Relaxed point defects in N2Sr2F2KClCa2 (R3m)

Each is one defect in a periodic cell, named by the atoms that it adds and removes. Nearby atoms may have rearranged, and its site needn't be the most stable one. Unless it was free, the lattice is the bulk crystal's, which may come from another functional.

N in place of one Ca atom (Ca13Cl7F14K7N15Sr14, charge -3), loosely relaxed in r2SCAN:
70
Lattice="-7.417 -6.4233 0 1.8542 -9.6349 0 0 -2.1411 15.8772" pbc="T T T"
N -3.439 -12.658 0.117
N -0.261 -6.231 0.137
N -0.008 -0.599 0.197
Sr 0.185 -8.496 1.007
Sr -5.775 -5.298 0.997
Sr -5.527 -11.903 1.21
Sr -3.721 -8.548 1.33
Sr -1.705 -11.659 1.392
Sr -2.052 -5.326 1.396
Sr 0.015 -2.422 1.468
F -5.547 -13.928 3.034
F -3.694 -10.654 3.136
F -1.978 -7.47 3.146
F -5.489 -7.603 3.168
F -3.628 -4.197 3.236
F -0.002 -10.77 3.25
F 0.004 -4.323 3.263
K -5.513 -16.07 4.524
K -3.717 -12.823 4.556
K -1.847 -9.603 4.613
K -0.021 -6.497 4.559
K -3.751 -6.373 4.636
K -5.537 -9.663 4.67
K -1.813 -3.205 4.742
Cl -3.731 -14.941 6.768
Cl -5.592 -11.777 6.769
Cl -1.883 -11.748 6.783
Cl 0.04 -8.574 6.758
Cl -3.712 -8.525 6.787
Cl -1.826 -5.349 6.793
Cl 0.037 -2.079 6.821
Ca -5.568 -13.868 8.83
Ca -1.857 -13.879 8.828
Ca -3.71 -10.646 8.802
Ca -1.838 -7.441 8.811
Ca 0.028 -10.664 8.87
Ca -5.572 -7.431 8.881
Ca -0.009 -4.18 8.88
N -1.842 -9.587 9.937
N -3.726 -12.792 9.951
N -5.567 -9.554 10.026
N -3.692 -6.353 9.979
N -0.009 -6.359 9.989
N -5.563 -16.002 10.06
N -1.85 -3.152 10.059
Sr -5.571 -11.699 11.405
Sr -1.896 -11.73 11.4
Sr -3.666 -8.527 11.398
Sr -1.86 -5.304 11.428
Sr -3.728 -14.923 11.465
Sr 0.028 -8.505 11.462
Sr 0.011 -1.997 11.646
F -5.215 -7.345 12.835
F -5.54 -13.672 12.895
F -0.372 -10.545 12.852
F -1.883 -13.884 13
F -3.756 -10.672 12.96
F -1.78 -7.469 12.984
F -0.011 -4.311 13.011
Ca -1.82 -9.576 14.637
Ca -3.771 -6.374 14.649
Ca -3.663 -12.868 14.674
Ca 0.075 -12.9 14.666
Ca -5.646 -9.721 14.661
Ca -0.053 -6.483 14.685
N -5.566 -17.76 15.088
N -5.514 -11.886 15.848
N -1.827 -11.693 15.807
N -3.796 -8.576 15.792
N -1.891 -5.411 15.81

N in place of one Ca atom (Ca13Cl7F14K7N15Sr14, charge +2, atomic moments summing to 0.7 μB), relaxed in r2SCAN:
70
Lattice="-7.417 -6.4233 0 1.8542 -9.6349 0 0 -2.1411 15.8772" pbc="T T T"
N -3.757 -6.419 0.075
N -0.192 -6.303 0.148
Sr -5.659 -11.818 1.291
Sr -0.021 -8.441 1.287
Sr 0.014 -2.227 1.345
Sr -1.771 -11.699 1.424
Sr -3.68 -8.625 1.397
Sr -1.892 -5.302 1.455
Sr -5.338 -5.483 1.685
F -5.53 -13.951 2.916
F 0.033 -10.697 2.912
F 0.038 -4.202 2.948
F -3.715 -10.795 2.952
F -5.601 -7.533 3.034
F -1.829 -7.527 3.016
F -3.731 -4.218 3.091
K -5.599 -16.067 4.692
K -3.746 -12.83 4.726
K -5.547 -9.656 4.682
K -1.852 -9.657 4.668
K 0.017 -6.42 4.65
K -1.83 -3.192 4.702
K -3.672 -6.454 4.758
Cl -0.013 -8.554 6.745
Cl -3.726 -14.998 6.753
Cl -5.598 -11.78 6.774
Cl -1.85 -11.781 6.758
Cl -3.704 -8.592 6.768
Cl -1.833 -5.342 6.76
Cl 0.01 -2.138 6.764
Ca -3.726 -10.714 8.746
Ca -5.58 -13.927 8.785
Ca -1.879 -13.925 8.77
Ca 0.008 -10.703 8.777
Ca -5.581 -7.485 8.784
Ca -1.844 -7.502 8.77
Ca -0.013 -4.26 8.78
N -5.577 -16.054 10.023
N -3.742 -12.861 9.983
N -5.581 -9.611 9.978
N -1.839 -9.643 9.962
N -3.723 -6.398 9.993
N -0.03 -6.432 10.005
N -1.859 -3.219 10.012
Sr -5.59 -11.766 11.308
Sr -1.878 -11.761 11.295
Sr -3.704 -8.566 11.295
Sr -1.861 -5.369 11.326
Sr -3.742 -14.994 11.395
Sr 0.007 -8.582 11.387
Sr -0.012 -2.129 11.401
F -5.569 -13.53 13.129
F -0.358 -10.89 13.127
F -5.177 -7.695 13.145
F -3.75 -10.682 13.208
F -1.843 -7.519 13.228
F -2.024 -13.974 13.26
F -0.062 -4.081 13.279
Ca -0.263 -12.92 14.436
Ca -3.812 -12.669 14.476
Ca -5.408 -9.599 14.548
Ca -1.764 -9.617 14.618
Ca -3.616 -6.604 14.575
Ca -0.002 -6.456 14.592
N -4.924 -16.414 15.45
N -5.244 -17.61 15.763
N -4.045 -15.538 15.757
N -5.564 -11.759 15.857
N -1.877 -11.836 15.854
N -1.915 -5.255 15.852

N in place of one Ca atom (Ca13Cl7F14K7N15Sr14, charge -2, atomic moments summing to 0.6 μB), relaxed in r2SCAN:
70
Lattice="-7.417 -6.4233 0 1.8542 -9.6349 0 0 -2.1411 15.8772" pbc="T T T"
N -3.491 -12.772 0.031
N 0.018 -0.289 0.169
N -0.175 -6.901 0.429
Sr -5.584 -11.945 1.027
Sr -5.667 -5.303 1.206
Sr -3.678 -8.596 1.339
Sr -1.913 -5.327 1.33
Sr -1.804 -11.801 1.387
Sr 0.097 -2.323 1.397
Sr 0.048 -8.874 1.531
F -5.44 -14.043 3.125
F -3.657 -10.71 3.113
F -5.51 -7.625 3.134
F -0.009 -4.354 3.114
F -3.606 -4.327 3.113
F -1.907 -7.605 3.184
F 0.019 -10.802 3.256
K 0.042 -6.513 4.54
K -3.658 -12.872 4.582
K -5.537 -9.73 4.627
K -3.713 -6.459 4.627
K -5.482 -16.135 4.653
K -1.859 -9.682 4.703
K -1.807 -3.288 4.698
Cl -5.553 -11.83 6.742
Cl -3.69 -14.986 6.767
Cl -1.837 -11.812 6.777
Cl -3.714 -8.573 6.775
Cl 0.04 -8.587 6.761
Cl -1.812 -5.418 6.758
Cl 0.034 -2.162 6.781
Ca -5.566 -13.913 8.834
Ca -1.859 -13.915 8.798
Ca -3.694 -10.691 8.778
Ca 0.023 -10.681 8.833
Ca -5.552 -7.472 8.821
Ca -1.821 -7.496 8.822
Ca 0.012 -4.252 8.808
N -5.563 -16.036 10.042
N -3.712 -12.839 9.961
N -5.555 -9.601 9.963
N -1.827 -9.632 9.982
N -3.707 -6.396 9.971
N 0.002 -6.406 10.018
N -1.834 -3.192 9.977
Sr -1.856 -11.78 11.383
Sr -5.528 -11.724 11.372
Sr -3.67 -8.552 11.392
Sr -1.878 -5.318 11.379
Sr -3.731 -14.983 11.466
Sr 0.026 -8.54 11.518
Sr 0.011 -2.09 11.457
F -5.485 -13.651 12.887
F -1.971 -7.329 12.894
F -1.913 -13.935 13.003
F -0.215 -10.845 13.012
F -3.625 -10.689 13.001
F -5.375 -7.673 12.962
F 0.017 -4.177 13.021
Ca 0.022 -6.129 14.466
Ca -3.64 -12.904 14.628
Ca -3.684 -6.417 14.623
Ca 0.078 -12.778 14.711
Ca -1.769 -9.736 14.713
Ca -5.548 -9.58 14.673
N -0.12 -8.096 15.391
N -5.492 -11.771 15.775
N -1.823 -5.34 15.807
N -1.835 -11.85 15.871
N -3.703 -8.574 15.858

K in place of one F atom (Ca14Cl7F13K8N14Sr14, charge +2), loosely relaxed in r2SCAN:
70
Lattice="-7.417 -6.4233 0 1.8542 -9.6349 0 0 -2.1411 15.8772" pbc="T T T"
N -3.71 -6.423 0.009
N -1.779 -9.581 0.089
N -1.947 -3.176 0.091
N 0.016 -0.098 0.091
Sr -5.566 -11.774 1.217
Sr -1.885 -11.78 1.45
Sr -3.711 -8.546 1.409
Sr 0.007 -8.548 1.447
Sr -5.537 -5.358 1.412
Sr -1.87 -5.373 1.41
Sr 0.007 -2.166 1.451
F -5.542 -13.897 3.003
F -3.735 -10.697 3.01
F 0.002 -10.7 3.044
F -5.554 -7.513 3.028
F -1.848 -7.47 3.034
F -3.735 -4.282 3.03
F 0.008 -4.314 3.007
K -1.855 -3.219 4.644
K -5.552 -16.043 4.662
K -3.737 -12.831 4.663
K -5.567 -9.672 4.664
K -1.858 -9.624 4.655
K -3.723 -6.414 4.672
K 0.027 -6.42 4.663
Cl -3.718 -14.973 6.799
Cl -5.569 -11.789 6.817
Cl -1.853 -11.775 6.762
Cl -3.717 -8.563 6.767
Cl 0.008 -8.559 6.792
Cl -1.847 -5.353 6.767
Cl -0.006 -2.136 6.762
Ca -1.834 -13.903 8.734
Ca -3.692 -10.7 8.735
Ca -0.001 -10.724 8.736
Ca -5.568 -7.505 8.731
Ca -1.864 -7.482 8.727
Ca -0.022 -4.262 8.742
Ca -5.561 -13.915 8.839
N -1.861 -3.207 9.946
N -5.569 -16.044 10.046
N -5.557 -9.612 9.956
N -1.875 -9.628 9.951
N -3.697 -6.436 9.951
N 0.006 -6.423 10.046
N -3.714 -12.851 10.052
Sr -3.588 -15.063 11.277
Sr -1.848 -11.791 11.35
Sr -5.56 -11.632 11.279
Sr -3.711 -8.562 11.346
Sr -0.125 -8.63 11.281
Sr -0.029 -2.131 11.349
Sr -1.836 -5.33 11.353
F -1.805 -13.782 13.129
F 0.084 -10.806 13.134
F -3.593 -10.703 13.121
F -5.62 -7.588 13.118
F -1.921 -7.39 13.122
F -0.139 -4.298 13.138
K -5.568 -13.923 13.656
Ca -5.558 -16.461 14.708
Ca 0.001 -12.846 14.708
Ca -3.368 -12.649 14.709
Ca -5.517 -9.685 14.653
Ca -1.831 -9.579 14.66
Ca -3.777 -6.437 14.657
Ca -0.35 -6.221 14.708
N -3.765 -14.977 15.675
N -5.545 -11.826 15.675
N 0.035 -8.519 15.678

K in place of one F atom (Ca14Cl7F13K8N14Sr14, charge +1, atomic moments summing to 0.4 μB), relaxed in r2SCAN:
70
Lattice="-7.417 -6.4233 0 1.8542 -9.6349 0 0 -2.1411 15.8772" pbc="T T T"
N -3.717 -6.423 0.028
N -1.782 -9.572 0.09
N -7.398 -6.528 0.097
N -1.965 -3.171 0.101
Sr -5.568 -11.78 1.366
Sr -3.713 -8.544 1.431
Sr 0.015 -8.534 1.444
Sr -5.543 -5.364 1.437
Sr -1.883 -5.368 1.437
Sr -1.903 -11.772 1.45
Sr 0.012 -2.174 1.453
F -5.548 -13.904 3.044
F -3.733 -10.698 3.051
F -0.003 -10.701 3.063
F -5.558 -7.505 3.063
F -1.848 -7.48 3.065
F -3.733 -4.276 3.065
F 0.004 -4.303 3.052
K -5.562 -16.05 4.638
K -3.726 -12.836 4.65
K -5.566 -9.647 4.648
K -1.862 -9.631 4.633
K -3.711 -6.418 4.649
K 0.016 -6.422 4.649
K -1.853 -3.214 4.631
Cl -3.706 -14.986 6.723
Cl -5.564 -11.769 6.732
Cl -1.849 -11.771 6.712
Cl -3.704 -8.563 6.718
Cl -0.008 -8.571 6.718
Cl -1.851 -5.35 6.717
Cl -0.002 -2.136 6.713
Ca -5.566 -13.913 8.699
Ca -1.832 -13.905 8.704
Ca -3.696 -10.691 8.709
Ca 0.001 -10.719 8.71
Ca -5.557 -7.505 8.707
Ca -1.86 -7.486 8.715
Ca -0.008 -4.268 8.707
N -5.56 -16.061 9.91
N -3.696 -12.838 9.901
N -5.559 -9.612 9.94
N -1.869 -9.64 9.938
N -3.692 -6.432 9.932
N -0.002 -6.411 9.922
N -1.849 -3.211 9.918
Sr -3.671 -14.991 11.234
Sr -5.555 -11.741 11.236
Sr -0.025 -8.588 11.233
Sr -1.847 -11.794 11.314
Sr -3.708 -8.559 11.335
Sr -1.851 -5.336 11.317
Sr -0.017 -2.134 11.314
F -1.725 -13.748 13.15
F 0.095 -10.876 13.153
F -3.506 -10.643 13.153
F -5.609 -7.713 13.153
F -1.996 -7.338 13.156
F -0.204 -4.27 13.153
K -5.606 -13.922 14.218
Ca -5.523 -16.536 14.655
Ca -0.004 -12.84 14.705
Ca -3.325 -12.613 14.653
Ca -5.5 -9.701 14.678
Ca -1.837 -9.56 14.686
Ca -3.793 -6.446 14.678
Ca -0.434 -6.189 14.668
N -3.739 -15.018 15.814
N -5.531 -11.78 15.827
N -0.034 -8.526 15.839

K in place of one Cl atom (Ca14Cl6F14K8N14Sr14, charge +2), relaxed in r2SCAN:
70
Lattice="-7.417 -6.4233 0 1.8542 -9.6349 0 0 -2.1411 15.8772" pbc="T T T"
Sr -5.563 -11.78 1.331
Sr -1.843 -11.766 1.319
Sr -3.688 -8.554 1.322
Sr 0.004 -8.584 1.314
Sr -5.552 -5.376 1.316
Sr -1.871 -5.349 1.312
Sr -0.018 -2.133 1.325
F -1.965 -7.54 3.034
F -5.545 -7.368 3.039
F -3.602 -4.361 3.034
F -5.575 -13.926 3.088
F -3.697 -10.712 3.096
F 0 -10.703 3.059
F -0.002 -4.273 3.093
K -3.584 -12.934 4.386
K -5.558 -9.488 4.394
K -0.13 -6.491 4.397
K -5.575 -16.094 4.643
K -1.814 -9.625 4.643
K -1.88 -3.182 4.644
K -3.706 -6.422 4.729
Cl -3.806 -14.815 6.742
Cl -2.028 -11.774 6.747
Cl -3.804 -8.736 6.741
Cl 0.087 -8.419 6.748
Cl -1.658 -5.352 6.743
Cl 0.081 -2.285 6.749
K -5.546 -11.774 7.048
Ca -1.879 -13.91 8.824
Ca -5.551 -7.526 8.821
Ca -1.825 -7.467 8.827
Ca 0.005 -10.702 8.883
Ca -5.566 -14.111 8.972
Ca -3.534 -10.608 8.978
Ca -0.161 -4.178 8.973
N -3.727 -12.841 9.941
N -5.554 -9.653 9.952
N -3.709 -6.424 9.997
N 0.019 -6.406 9.951
N -5.556 -16.113 10.081
N -1.803 -9.605 10.086
N -1.899 -3.182 10.083
Sr -5.555 -11.777 11.378
Sr -3.673 -14.994 11.458
Sr -1.854 -11.791 11.498
Sr -0.005 -8.561 11.497
Sr -3.711 -8.532 11.465
Sr -1.878 -5.374 11.456
Sr 0.013 -2.133 11.503
F -5.534 -13.896 13.045
F -1.86 -13.935 13.041
F -3.741 -10.703 13.039
F 0 -10.704 13.048
F -5.547 -7.473 13.037
F -1.85 -7.479 13.038
F 0.011 -4.315 13.038
Ca -5.554 -16.054 14.643
Ca -3.724 -12.847 14.643
Ca 0.01 -12.849 14.623
Ca -5.556 -9.657 14.629
Ca -1.847 -9.634 14.634
Ca -3.709 -6.418 14.64
Ca 0.007 -6.412 14.645
N -3.706 -14.983 15.838
N -1.849 -11.778 15.801
N -3.707 -8.568 15.791
N 0.009 -8.569 15.827
N -1.852 -5.344 15.813
N 0.002 -2.144 15.804
N -5.568 -11.774 15.851

K in place of one Cl atom (Ca14Cl6F14K8N14Sr14, charge +1, atomic moments summing to 0.6 μB), relaxed in r2SCAN:
70
Lattice="-7.417 -6.4233 0 1.8542 -9.6349 0 0 -2.1411 15.8772" pbc="T T T"
Sr -1.841 -11.762 1.319
Sr -3.688 -8.555 1.321
Sr 0.006 -8.585 1.312
Sr -5.559 -5.376 1.315
Sr -1.869 -5.344 1.313
Sr -0.02 -2.133 1.326
Sr -5.563 -11.778 1.361
F -5.574 -14.042 2.94
F -3.591 -10.648 2.945
F -0.105 -4.215 2.944
F -1.965 -7.548 3.011
F -5.553 -7.366 3.015
F -3.597 -4.352 3.011
F -0.001 -10.702 3.061
K -3.628 -12.9 4.378
K -5.56 -9.544 4.384
K -0.08 -6.468 4.387
K -5.567 -16.069 4.659
K -1.842 -9.635 4.66
K -3.703 -6.423 4.703
K -1.857 -3.199 4.659
Cl -3.765 -14.868 6.789
Cl -1.963 -11.777 6.796
Cl -3.782 -8.676 6.787
Cl 0.055 -8.471 6.795
Cl -1.72 -5.363 6.79
Cl 0.058 -2.234 6.796
K -5.553 -11.776 7.139
Ca -1.878 -13.91 8.835
Ca -5.549 -7.524 8.834
Ca -1.829 -7.47 8.837
Ca 0.004 -10.704 8.879
Ca -5.566 -14.107 8.969
Ca -3.539 -10.612 8.973
Ca -0.156 -4.179 8.97
N -3.724 -12.841 9.972
N -5.554 -9.652 9.983
N -3.707 -6.423 10.027
N 0.015 -6.407 9.977
N -5.559 -16.104 10.096
N -1.813 -9.613 10.102
N -1.889 -3.186 10.1
Sr -5.558 -11.779 11.393
Sr -3.676 -14.99 11.465
Sr -1.854 -11.796 11.504
Sr -0.007 -8.559 11.497
Sr -3.716 -8.536 11.476
Sr -1.873 -5.376 11.469
Sr 0.017 -2.132 11.507
F -1.863 -13.937 13.042
F -3.747 -10.711 13.039
F 0 -10.698 13.043
F -5.549 -7.465 13.04
F -1.845 -7.486 13.039
F 0.019 -4.315 13.038
F -5.538 -13.896 13.054
Ca -5.557 -16.049 14.646
Ca -3.73 -12.847 14.645
Ca 0.007 -12.845 14.617
Ca -5.554 -9.657 14.625
Ca -1.846 -9.634 14.63
Ca -3.711 -6.419 14.637
Ca 0.013 -6.415 14.645
N -3.707 -14.981 15.828
N -5.57 -11.775 15.842
N -1.851 -11.78 15.778
N -3.706 -8.567 15.772
N 0.009 -8.568 15.82
N -1.85 -5.344 15.786
N 0.002 -2.144 15.78

K in place of one Cl atom (Ca14Cl6F14K8N14Sr14, charge -1, atomic moments summing to 0.4 μB), loosely relaxed in r2SCAN:
70
Lattice="-7.417 -6.4233 0 1.8542 -9.6349 0 0 -2.1411 15.8772" pbc="T T T"
Sr -1.85 -11.765 1.301
Sr -0.002 -8.57 1.312
Sr -3.674 -8.539 1.279
Sr -5.563 -5.338 1.296
Sr -1.861 -5.333 1.308
Sr -0.029 -2.108 1.295
Sr -5.569 -11.779 1.361
F -3.588 -10.64 2.797
F -0.117 -4.205 2.809
F -5.568 -14.038 2.874
F -1.901 -7.534 2.923
F -5.554 -7.284 2.899
F -3.66 -4.3 2.917
F 0.004 -10.692 2.958
K -5.541 -9.439 4.161
K -3.649 -12.998 4.587
K -1.87 -9.722 4.638
K -0.039 -6.588 4.567
K -1.843 -3.232 4.642
K -5.572 -16.009 4.681
K -3.638 -6.419 4.654
K -5.627 -10.859 6.769
Cl -3.706 -8.603 6.84
Cl -3.651 -15.082 6.89
Cl -1.883 -11.836 6.904
Cl -0.042 -8.648 6.907
Cl -1.753 -5.366 6.894
Cl -0.031 -2.122 6.865
Ca -5.555 -13.964 8.862
Ca -1.867 -13.958 8.902
Ca 0 -10.733 8.914
Ca -5.552 -7.513 8.872
Ca -1.84 -7.52 8.891
Ca -3.573 -10.758 8.995
Ca -0.135 -4.32 9.034
N -5.562 -9.679 10.007
N -5.559 -16.091 10.083
N -3.666 -12.888 10.141
N -1.839 -9.667 10.132
N -3.703 -6.464 10.09
N -0.042 -6.466 10.133
N -1.872 -3.241 10.153
Sr -5.563 -11.813 11.442
Sr -3.705 -15.022 11.473
Sr -1.838 -11.813 11.542
Sr -3.714 -8.589 11.469
Sr 0.011 -8.594 11.487
Sr -1.885 -5.413 11.53
Sr 0.017 -2.148 11.478
F -1.87 -13.96 13.076
F -5.553 -13.915 13.083
F -3.764 -10.713 13.064
F 0.036 -10.711 13.07
F -5.556 -7.516 13.054
F -1.857 -7.538 13.067
F 0.043 -4.294 13.063
Ca -5.567 -16.04 14.625
Ca -3.729 -12.848 14.628
Ca 0.004 -12.835 14.6
Ca -5.559 -9.637 14.617
Ca -1.844 -9.61 14.604
Ca -3.715 -6.41 14.609
Ca 0.024 -6.416 14.633
N -1.846 -11.766 15.736
N -3.701 -8.552 15.749
N -1.85 -5.341 15.746
N -3.711 -14.974 15.784
N -5.565 -11.766 15.825
N 0.002 -8.564 15.79
N -0.006 -2.13 15.75

K in place of one N atom (Ca14Cl7F14K8N13Sr14, charge +2), loosely relaxed in r2SCAN:
70
Lattice="-7.417 -6.4233 0 1.8542 -9.6349 0 0 -2.1411 15.8772" pbc="T T T"
N -3.725 -12.831 0.101
N -1.847 -9.659 0.09
N -5.546 -9.629 0.083
N -3.674 -6.454 0.14
N 0.009 -6.363 0.138
N -1.9 -3.234 0.148
Sr -0.06 -8.525 1.489
Sr -1.852 -5.357 1.525
Sr -5.502 -5.31 1.496
Sr 0 -2.22 1.504
Sr -1.888 -11.794 1.566
Sr -5.56 -11.715 1.578
Sr -3.665 -8.593 1.564
F -5.557 -13.919 3.075
F -3.709 -10.704 3.136
F 0.004 -10.7 3.079
F -5.56 -7.506 3.08
F -1.838 -7.52 3.116
F -3.729 -4.295 3.115
F 0.016 -4.265 3.125
K -5.557 -16.068 4.697
K -3.722 -12.866 4.728
K -1.832 -9.656 4.739
K -3.712 -6.442 4.72
K 0.009 -6.43 4.719
K -1.857 -3.212 4.723
K -5.56 -9.624 4.752
Cl -3.712 -15.002 6.776
Cl -5.554 -11.789 6.782
Cl -1.871 -11.796 6.774
Cl -3.688 -8.586 6.777
Cl 0.017 -8.557 6.775
Cl -1.863 -5.375 6.763
Cl -0.005 -2.142 6.793
Ca -1.861 -13.928 8.742
Ca -3.699 -10.728 8.747
Ca -0.06 -10.68 8.692
Ca -5.496 -7.483 8.7
Ca -0.011 -4.371 8.689
Ca -5.549 -13.925 8.756
Ca -1.855 -7.506 8.75
N -5.554 -16.05 9.944
N -5.543 -9.672 9.926
N -1.887 -3.229 9.917
N -3.708 -12.861 10.002
N -1.846 -9.652 9.957
N -3.721 -6.435 9.962
N 0.002 -6.426 9.968
Sr -0.005 -2.175 10.991
Sr -3.687 -15.005 11.344
Sr -5.556 -11.815 11.33
Sr -1.858 -11.762 11.339
Sr -3.694 -8.57 11.316
Sr -0.016 -8.575 11.325
Sr -1.858 -5.381 11.314
F -0.172 -10.445 13.121
F -1.967 -13.98 13.192
F -5.58 -13.774 13.175
F -3.606 -10.761 13.195
F -5.22 -7.589 13.152
F -1.848 -7.478 13.235
F -0.352 -4.424 13.208
K -0.008 -2.045 13.819
Ca -0.435 -13.197 14.73
Ca -3.688 -12.828 14.738
Ca -5.058 -9.85 14.738
Ca -1.737 -9.609 14.724
Ca -3.748 -6.536 14.726
Ca -0.097 -6.315 14.718
Ca -5.615 -15.431 14.755

K in place of one N atom (Ca14Cl7F14K8N13Sr14, charge +4), loosely relaxed in r2SCAN:
70
Lattice="-7.417 -6.4233 0 1.8542 -9.6349 0 0 -2.1411 15.8772" pbc="T T T"
N -1.854 -9.63 0.007
N -1.854 -3.216 0.062
Sr -5.571 -11.787 1.371
Sr -1.866 -11.789 1.444
Sr 0.022 -8.559 1.359
Sr -5.572 -5.356 1.358
Sr -1.843 -5.366 1.448
Sr 0.006 -2.136 1.431
Sr -3.701 -8.567 1.463
F -5.638 -13.948 3.027
F 0.081 -10.752 3.059
F -3.71 -10.715 3.064
F -1.864 -7.501 3.089
F -5.551 -7.405 3.057
F -3.722 -4.261 3.083
F 0.027 -4.312 3.085
K -1.748 -9.712 4.545
K -5.543 -9.523 4.549
K -5.557 -16.05 4.615
K -3.834 -12.896 4.55
K -0.042 -6.45 4.668
K -3.701 -6.364 4.667
K -1.811 -3.251 4.662
Cl -2.091 -11.961 6.695
Cl -5.596 -11.485 6.706
Cl -3.428 -8.675 6.694
Cl -1.848 -5.347 6.9
Cl -3.835 -15.071 6.971
Cl 0.138 -8.635 6.969
Cl -0.004 -1.996 6.962
Ca -0.518 -11.02 8.541
Ca -5.022 -7.788 8.542
Ca -5.575 -13.311 8.553
Ca -1.961 -14.031 8.77
Ca -1.701 -7.531 8.768
Ca -0.034 -4.127 8.776
Ca -3.706 -10.706 8.863
K -5.556 -16.076 9.433
N -3.746 -12.894 9.979
N -5.577 -9.571 9.982
N -1.788 -9.641 9.975
N 0.065 -6.505 10.01
N -3.816 -6.438 10.006
N -1.812 -3.107 10.009
Sr -1.856 -5.356 11.346
Sr -5.526 -11.878 11.49
Sr -1.786 -11.693 11.49
Sr -3.804 -8.538 11.495
Sr -3.423 -14.819 11.672
Sr -0.286 -8.4 11.678
Sr 0.005 -2.467 11.673
F -5.559 -14.137 12.775
F 0.188 -10.595 12.767
F -5.752 -7.383 12.767
F -1.643 -13.832 12.97
F -3.71 -10.699 12.975
F -2.029 -7.349 12.971
F -0.032 -4.505 12.97
Ca -5.557 -16.057 14.635
Ca -0.038 -12.908 14.763
Ca -3.683 -12.806 14.775
Ca -5.525 -9.675 14.766
Ca -1.896 -9.645 14.763
Ca -3.64 -6.429 14.766
Ca -0.033 -6.369 14.766
N -3.689 -14.98 15.809
N -0.015 -8.555 15.801
N -0.001 -2.166 15.788
N -5.553 -11.778 15.874
N -3.703 -8.573 15.874

K in place of one N atom (Ca14Cl7F14K8N13Sr14, charge +3, atomic moments summing to 0.4 μB), loosely relaxed in r2SCAN:
70
Lattice="-7.417 -6.4233 0 1.8542 -9.6349 0 0 -2.1411 15.8772" pbc="T T T"
N -3.77 -12.891 0.022
N -1.803 -9.667 0.026
N -5.572 -9.579 0.025
N -3.709 -6.455 0.12
N 0.013 -6.404 0.124
N -1.888 -3.203 0.123
Sr -5.566 -11.761 1.532
Sr -1.879 -11.789 1.533
Sr -3.698 -8.583 1.532
Sr -1.862 -5.358 1.484
Sr -0.114 -8.509 1.554
Sr -5.462 -5.293 1.55
Sr -0.002 -2.274 1.553
F -5.556 -13.921 3.04
F -0.009 -10.704 3.038
F -5.563 -7.505 3.04
F -3.714 -10.71 3.071
F -1.851 -7.515 3.077
F -3.73 -4.285 3.076
F 0.007 -4.275 3.08
K -5.56 -16.067 4.712
K -3.704 -6.437 4.737
K 0.01 -6.422 4.738
K -1.866 -3.211 4.738
K -3.724 -12.849 4.751
K -1.851 -9.658 4.75
K -5.556 -9.63 4.754
Cl -3.708 -14.999 6.775
Cl -5.56 -11.773 6.794
Cl -1.862 -11.787 6.789
Cl -3.702 -8.572 6.788
Cl 0.008 -8.568 6.773
Cl -1.853 -5.357 6.775
Cl -0.003 -2.142 6.781
Ca -5.561 -13.929 8.724
Ca -1.842 -13.923 8.726
Ca -3.702 -10.705 8.733
Ca -0.009 -10.702 8.725
Ca -5.546 -7.492 8.73
Ca -1.849 -7.495 8.72
Ca -0.006 -4.297 8.727
N -5.562 -16.054 9.976
N -3.709 -12.853 9.967
N -5.56 -9.644 9.969
N -1.842 -9.638 9.958
N -3.712 -6.424 9.96
N 0.005 -6.42 9.955
N -1.86 -3.214 9.977
Sr 0.005 -2.146 11.213
Sr -3.681 -14.98 11.282
Sr -5.56 -11.809 11.281
Sr -1.881 -11.762 11.278
Sr -3.696 -8.557 11.29
Sr -0.013 -8.561 11.297
Sr -1.843 -5.374 11.293
F -2.098 -14.099 13.198
F -5.618 -13.609 13.195
F -3.422 -10.822 13.196
F 0.206 -10.302 13.26
F -5.312 -7.897 13.252
F -1.858 -7.483 13.273
F -0.462 -4.287 13.26
K 0.005 -2.129 14.431
Ca -5.693 -15.351 14.589
Ca -0.546 -13.296 14.591
Ca -4.902 -9.89 14.585
Ca -3.711 -12.851 14.7
Ca -1.67 -9.628 14.682
Ca -3.802 -6.599 14.68
Ca -0.113 -6.258 14.678

K in place of one Sr atom (Ca14Cl7F14K8N14Sr13, charge -1), relaxed in r2SCAN:
70
Lattice="-7.417 -6.4233 0 1.8542 -9.6349 0 0 -2.1411 15.8772" pbc="T T T"
Sr -1.865 -11.797 1.347
Sr -3.737 -8.588 1.342
Sr -0.006 -8.552 1.347
Sr -1.824 -5.373 1.344
Sr -5.565 -5.324 1.343
Sr 0.019 -2.146 1.347
K -5.562 -11.779 1.614
F 0 -10.705 3.083
F -5.545 -7.535 3.086
F -1.83 -7.458 3.084
F -3.753 -4.277 3.085
F -5.573 -14.049 3.158
F -3.59 -10.646 3.155
F -0.108 -4.212 3.157
K -3.737 -12.841 4.635
K -5.555 -9.663 4.639
K -3.709 -6.422 4.624
K 0.018 -6.412 4.636
K -5.55 -16.127 4.663
K -1.801 -9.586 4.662
K -1.92 -3.188 4.662
Cl -3.707 -14.988 6.768
Cl -5.564 -11.782 6.785
Cl -1.883 -11.76 6.78
Cl -3.712 -8.558 6.765
Cl 0.03 -8.555 6.786
Cl -1.857 -5.36 6.763
Cl -0.006 -2.168 6.783
Ca -5.56 -13.916 8.832
Ca -1.853 -13.917 8.81
Ca -3.713 -10.706 8.812
Ca -0.002 -10.702 8.812
Ca -5.563 -7.492 8.809
Ca -1.849 -7.494 8.809
Ca -0.002 -4.286 8.812
N -5.561 -16.055 10.02
N -3.713 -12.847 10.021
N -5.57 -9.64 10.001
N -1.852 -9.633 10.001
N -3.713 -6.418 10
N -0.002 -6.426 10.024
N -1.856 -3.211 9.993
Sr -3.701 -14.993 11.428
Sr -5.564 -11.769 11.43
Sr -1.852 -11.783 11.415
Sr -3.712 -8.565 11.4
Sr -0.006 -8.572 11.428
Sr -1.856 -5.348 11.417
Sr -0.007 -2.142 11.417
F -1.802 -13.908 13.031
F -0.031 -10.758 13.029
F -3.678 -10.653 13.018
F -5.537 -7.545 13.018
F -1.91 -7.49 13.02
F -0.035 -4.235 13.03
F -5.564 -13.916 13.092
Ca -1.89 -9.669 14.634
Ca -5.568 -9.593 14.631
Ca -3.662 -6.443 14.634
Ca -5.571 -15.995 14.713
Ca -3.759 -12.89 14.713
Ca 0.001 -12.849 14.653
Ca 0.063 -6.454 14.712
N -3.611 -15.049 15.754
N -5.562 -11.666 15.758
N -0.098 -8.624 15.759
N -1.867 -11.805 15.855
N 1.84 -11.755 15.853
N -3.709 -8.564 15.866
N -1.823 -5.353 15.855
